Relaxed crystal structures

Li3AsO4 (I-42m), relaxed in r2SCAN:
{"group": "I-42m", "cell": {"a": 4.408, "c": 8.526}, "sites": [["As", "2a", 0, 0, 0], ["Li", "2b", 0, 0, 0.5], ["Li", "4d", 0, 0.5, 0.25], ["O", "8i", 0.2215, 0.2215, 0.1155]]}

Li2O2 (P21/c), relaxed in r2SCAN:
{"group": "P2_1/c", "cell": {"a": 4.174, "b": 3.205, "c": 6.061, "beta": 122.02}, "sites": [["Li", "4e", 0.2469, 0.4279, 0.2305], ["O", "4e", 0.8195, 0.0818, 0.9844]]}
